Relaxed structures from a DFT study of these cases:
- interstitial Cl in Mo5Si3 (I4/mcm)
- Cl on Si's site in Mo5Si3 (I4/mcm)
- off-center Cl on Mo's site in Mo5Si3 (I4/mcm)

They can include metastable forms and reference structures, such as a clean host or a free molecule. Learned potentials proposed many of the starting structures, and made any amorphous part.

A periodic cell (ClMo119Si72), relaxed in r2SCAN:
192
Lattice="-9.6414 9.6414 0 -9.6414 -9.6414 0 0 9.6414 14.6871" pbc="T T T"
Mo -10.38 -7.464 0
Si -8 -6.428 0
Mo -12.308 -5.554 0
Mo -6.946 -4.082 0
Si -11.249 -3.221 0
Mo -13.727 -2.678 0
Mo -4.052 -2.664 0
Mo -8.887 -2.183 0
Si -16.075 -1.618 0
Si -6.421 -1.621 0
Mo -11.796 -0.785 0
Mo -2.159 -0.648 0
Mo -17.121 0.742 0
Mo -7.498 0.733 0
Si -12.857 1.559 0
Si -3.219 1.638 0
Mo -10.308 2.064 0
Mo -15.147 2.671 0
Mo -5.568 2.659 0
Si -8.013 3.216 0
Cl -11.548 3.994 0
Mo -6.998 5.56 0
Si -11.245 6.589 0
Mo -8.89 7.511 0
Mo -9.636 -4.824 1.223
Mo -14.475 -0.017 1.229
Si -9.632 -0.037 1.231
Mo -4.824 0.01 1.223
Si -14.363 4.798 1.212
Mo -9.665 4.813 1.245
Si -4.833 4.816 1.223
Si -9.632 9.661 1.226
Mo -12.307 -4.085 2.447
Si -8.019 -3.21 2.438
Mo -5.546 -2.676 2.439
Si -12.849 -1.612 2.447
Si -3.204 -1.598 2.438
Mo -11.804 0.753 2.425
Si -16.081 1.607 2.433
Si -6.446 1.616 2.45
Mo -18.535 2.167 2.442
Si -1.611 3.214 2.446
Mo -16.604 4.092 2.438
Mo -6.987 4.087 2.45
Si -8.041 6.435 2.441
Mo -5.566 6.975 2.447
Mo -10.384 -2.171 2.453
Mo -7.481 -0.748 2.453
Mo -2.156 0.755 2.461
Mo -8.918 2.146 2.461
Mo -13.739 2.656 2.47
Mo -4.086 2.665 2.45
Mo -10.383 7.506 2.453
Mo -7.485 8.897 2.458
Mo -12.321 5.581 2.556
Si -11.275 3.183 2.724
Mo -9.635 -4.822 3.668
Mo -14.461 -0.003 3.675
Si -9.648 -0.008 3.675
Mo -4.821 0.004 3.671
Si -14.468 4.82 3.678
Mo -9.628 4.836 3.691
Si -4.827 4.822 3.671
Si -9.64 9.651 3.673
Si -11.251 -3.208 4.892
Mo -8.895 -2.162 4.892
Si -6.426 -1.616 4.884
Mo -11.803 -0.742 4.899
Mo -7.485 0.739 4.895
Si -12.84 1.613 4.906
Si -3.21 1.616 4.897
Mo -10.364 2.14 4.939
Mo -15.203 2.655 4.904
Mo -5.568 2.663 4.892
Si -17.665 3.209 4.886
Si -8.029 3.21 4.902
Mo -2.663 4.083 4.889
Mo -16.62 5.562 4.893
Mo -6.981 5.568 4.904
Si -11.254 6.438 4.898
Mo -13.714 6.982 4.91
Mo -4.08 6.981 4.893
Mo -8.902 7.488 4.907
Si -6.432 8.03 4.897
Mo -11.803 8.905 4.899
Mo -7.479 10.382 4.892
Mo -10.38 11.805 4.894
Mo -12.325 4.086 4.961
Mo -9.64 -4.821 6.111
Mo -14.46 0.001 6.12
Si -9.636 -0.013 6.126
Mo -4.825 0.001 6.119
Si -14.477 4.825 6.131
Mo -9.643 4.823 6.131
Si -4.823 4.821 6.114
Si -9.64 9.643 6.118
Si -8.029 -3.208 7.337
Mo -10.383 -2.159 7.338
Si -12.851 -1.608 7.343
Mo -7.479 -0.74 7.343
Mo -11.799 0.738 7.35
Si -16.072 1.612 7.341
Si -6.431 1.612 7.347
Mo -4.083 2.662 7.33
Si -1.613 3.206 7.328
Mo -16.624 4.077 7.344
Mo -6.983 4.077 7.344
Mo -2.663 5.569 7.33
Si -8.029 6.434 7.35
Mo -15.204 6.982 7.349
Mo -5.562 6.982 7.338
Mo -10.383 7.482 7.349
Si -12.851 8.033 7.344
Mo -7.479 8.901 7.344
Mo -11.799 10.38 7.337
Mo -8.891 11.799 7.328
Mo -8.891 2.157 7.359
Mo -13.724 2.662 7.357
Si -11.254 3.206 7.359
Mo -12.304 5.569 7.357
Si -9.64 0.001 8.569
Si -14.464 4.821 8.573
Mo -9.64 4.82 8.576
Si -4.835 4.825 8.557
Mo -14.46 9.642 8.567
Si -9.636 9.628 8.561
Mo -4.825 9.642 8.568
Mo -9.643 14.465 8.556
Mo -2.683 4.086 9.726
Mo -10.364 11.781 9.748
Mo -8.902 -2.154 9.78
Mo -11.803 -0.736 9.788
Mo -7.479 0.74 9.795
Si -12.852 1.616 9.79
Mo -10.38 2.164 9.794
Mo -15.209 2.663 9.795
Mo -5.561 2.655 9.783
Si -8.024 3.209 9.802
Mo -12.304 4.083 9.798
Mo -16.622 5.568 9.784
Mo -6.979 5.562 9.794
Si -11.251 6.433 9.795
Si -1.612 6.438 9.789
Mo -13.721 6.981 9.795
Mo -4.073 6.982 9.777
Mo -8.895 7.479 9.795
Si -16.074 8.03 9.79
Si -6.426 8.025 9.803
Mo -11.803 8.899 9.788
Mo -7.485 10.38 9.792
Si -12.84 11.255 9.781
Si -8.029 12.852 9.786
Si -9.64 0.009 11.014
Si -14.469 4.822 11.016
Mo -9.635 4.82 11.019
Si -4.827 4.82 11.01
Mo -14.461 9.638 11.012
Si -9.648 9.634 11.012
Mo -4.821 9.645 11.016
Mo -9.628 14.477 10.996
Si -11.275 12.825 11.964
Mo -2.679 5.581 12.131
Mo -11.797 0.755 12.226
Mo -8.894 2.167 12.245
Mo -13.727 2.665 12.237
Si -11.252 3.214 12.241
Mo -6.962 4.092 12.249
Mo -12.307 5.557 12.241
Si -8.019 6.432 12.249
Mo -15.207 6.975 12.24
Mo -5.546 6.965 12.248
Mo -10.384 7.47 12.234
Mo -0.741 7.506 12.234
Si -12.849 8.029 12.24
Si -3.204 8.044 12.249
Mo -17.126 8.897 12.229
Mo -7.481 8.894 12.234
Si -6.446 11.257 12.238
Mo -8.918 11.787 12.226
Mo -13.739 12.297 12.217
Mo -6.987 13.728 12.237
Si -8.041 16.077 12.246
Si -6.439 1.607 12.254
Mo -11.804 10.395 12.262
Mo -9.665 14.454 13.442
Si -9.632 0.02 13.461
Si -14.475 4.816 13.464
Mo -9.636 4.818 13.464
Si -4.722 4.798 13.475
Mo -14.475 9.624 13.458
Si -9.632 9.604 13.456
Mo -4.824 9.652 13.464

A periodic cell (ClMo119Si72), relaxed in r2SCAN:
192
Lattice="-9.6414 9.6414 0 -9.6414 -9.6414 0 0 9.6414 14.6871" pbc="T T T"
Mo -10.381 -7.467 0.01
Si -8.028 -6.426 0.012
Mo -12.288 -5.56 0.01
Mo -6.975 -4.079 0.004
Si -11.246 -3.207 0.012
Mo -13.71 -2.66 0.023
Mo -8.899 -2.154 0.004
Si -16.094 -1.632 0
Si -6.432 -1.611 0.001
Mo -11.796 -0.74 -0.001
Mo -17.122 0.752 0.023
Si -3.208 1.613 0.011
Mo -15.202 2.666 -0.001
Mo -6.909 5.507 0.106
Mo -8.955 7.553 0.106
Mo -9.63 4.832 1.137
Mo -9.636 -4.815 1.243
Mo -14.469 -0.007 1.222
Si -9.64 0.011 1.217
Mo -4.821 -0.001 1.224
Si -14.451 4.822 1.217
Si -4.78 4.805 1.25
Si -9.657 9.682 1.25
Mo -5.561 -2.665 2.446
Si -3.218 -1.608 2.445
Mo -7.486 -0.741 2.446
Mo -11.799 0.75 2.438
Si -6.429 1.603 2.445
Mo -8.895 2.165 2.435
Mo -13.712 2.663 2.438
Si -11.24 3.222 2.403
Mo -12.297 5.567 2.435
Si -8.026 6.436 2.423
Mo -12.29 -4.075 2.468
Si -8.029 -3.208 2.46
Mo -10.377 -2.156 2.456
Si -12.844 -1.607 2.451
Mo -2.163 0.745 2.464
Si -16.069 1.618 2.451
Mo -18.537 2.172 2.468
Mo -4.075 2.658 2.464
Si -1.605 3.216 2.467
Mo -16.618 4.085 2.456
Mo -6.978 4.057 2.474
Mo -5.553 6.98 2.462
Mo -10.405 7.484 2.474
Mo -7.482 8.909 2.462
Mo -9.635 4.827 3.624
Mo -9.638 -4.817 3.71
Mo -14.46 0.002 3.668
Si -9.642 0.003 3.665
Mo -4.823 -0.002 3.677
Si -14.459 4.821 3.665
Si -4.817 4.819 3.683
Si -9.643 9.645 3.683
Si -11.252 -3.215 4.923
Mo -8.905 -2.162 4.905
Si -6.436 -1.616 4.895
Mo -11.8 -0.743 4.891
Mo -7.486 0.74 4.892
Si -12.85 1.612 4.883
Si -3.213 1.608 4.91
Mo -10.386 2.162 4.877
Mo -15.205 2.662 4.891
Mo -5.566 2.656 4.901
Si -17.677 3.21 4.923
Si -8.038 3.209 4.882
Mo -12.3 4.076 4.877
Mo -2.659 4.074 4.908
Mo -16.624 5.557 4.905
Mo -6.985 5.56 4.889
Si -11.253 6.424 4.882
Mo -13.722 6.976 4.892
Mo -4.076 6.98 4.897
Mo -8.903 7.477 4.889
Si -6.433 8.029 4.888
Mo -11.806 8.896 4.901
Mo -7.482 10.386 4.897
Mo -10.388 11.803 4.908
Mo -14.463 -0.001 6.116
Si -9.643 0.002 6.111
Mo -4.828 -0.007 6.125
Si -14.46 4.819 6.111
Mo -9.645 4.817 6.096
Si -4.825 4.816 6.12
Si -9.646 9.637 6.12
Mo -9.647 -4.826 6.185
Mo -10.397 -2.149 7.341
Mo -7.491 -0.758 7.34
Mo -11.807 0.746 7.326
Si -6.442 1.603 7.345
Mo -8.905 2.163 7.33
Mo -13.716 2.656 7.326
Mo -4.086 2.653 7.346
Si -11.253 3.209 7.327
Mo -16.611 4.065 7.341
Mo -6.986 4.077 7.336
Mo -12.299 5.557 7.33
Mo -2.68 5.564 7.344
Si -8.04 6.423 7.332
Mo -15.22 6.971 7.34
Mo -5.575 6.975 7.329
Mo -10.385 7.476 7.336
Si -12.859 8.02 7.345
Si -3.217 8.029 7.347
Mo -7.487 8.887 7.329
Mo -11.809 10.376 7.346
Si -6.433 11.245 7.347
Mo -8.898 11.782 7.344
Si -17.697 6.406 7.38
Si -11.254 12.849 7.378
Si -9.663 0.032 8.553
Si -14.43 4.799 8.553
Mo -9.647 4.816 8.559
Si -4.84 4.817 8.561
Mo -14.485 9.618 8.573
Si -9.645 9.622 8.561
Mo -4.826 9.636 8.565
Mo -9.684 14.42 8.712
Mo -8.98 -2.116 9.723
Mo -16.578 5.483 9.723
Mo -11.817 -0.723 9.791
Mo -7.5 0.733 9.777
Si -12.851 1.611 9.783
Mo -10.385 2.168 9.79
Mo -15.185 2.645 9.791
Mo -5.566 2.657 9.79
Si -8.032 3.204 9.787
Mo -12.294 4.078 9.79
Mo -2.691 4.068 9.781
Mo -6.991 5.557 9.785
Si -11.258 6.43 9.787
Si -1.701 6.428 9.799
Mo -13.729 6.962 9.777
Mo -4.121 6.974 9.78
Mo -8.905 7.471 9.785
Si -16.11 7.993 9.829
Si -6.441 8.021 9.792
Mo -11.805 8.896 9.79
Mo -7.488 10.342 9.78
Si -12.871 11.233 9.798
Mo -10.394 11.771 9.781
Si -8.034 12.762 9.799
Cl -9.009 15.095 10.893
Si -9.658 0.016 11.012
Si -14.446 4.805 11.012
Mo -9.638 4.825 11.014
Si -4.843 4.815 11.012
Mo -14.48 9.623 11.015
Si -9.647 9.619 11.012
Mo -4.823 9.639 11.015
Si -11.195 12.909 12.075
Mo -11.801 0.758 12.246
Si -6.425 1.62 12.238
Mo -8.895 2.17 12.242
Mo -13.704 2.661 12.246
Si -11.244 3.218 12.241
Mo -6.982 4.084 12.245
Mo -12.292 5.567 12.242
Mo -2.681 5.56 12.216
Si -8.026 6.436 12.242
Mo -15.161 6.952 12.241
Mo -5.559 6.978 12.244
Mo -10.378 7.48 12.245
Si -12.842 8.037 12.238
Si -3.208 8.037 12.22
Mo -17.151 8.943 12.241
Mo -7.484 8.903 12.244
Mo -11.803 10.405 12.237
Si -6.425 11.254 12.22
Mo -8.902 11.781 12.216
Mo -13.699 12.3 12.237
Mo -0.749 7.539 12.279
Mo -6.923 13.713 12.279
Si -7.868 16.235 12.805
Mo -9.62 14.484 13.244
Si -9.647 0.033 13.48
Si -14.429 4.815 13.48
Mo -9.635 4.827 13.47
Si -4.818 4.818 13.459
Mo -14.475 9.629 13.467
Si -9.644 9.644 13.459
Mo -4.821 9.641 13.463
Si -8.053 12.866 14.615
Si -11.237 16.05 14.615
Mo -4.068 6.982 14.684
Mo -2.158 8.896 14.685
Mo -7.48 10.394 14.684
Si -12.857 11.247 14.676
Mo -10.39 11.809 14.664
Mo -5.566 12.304 14.685
Mo -12.294 13.713 14.664
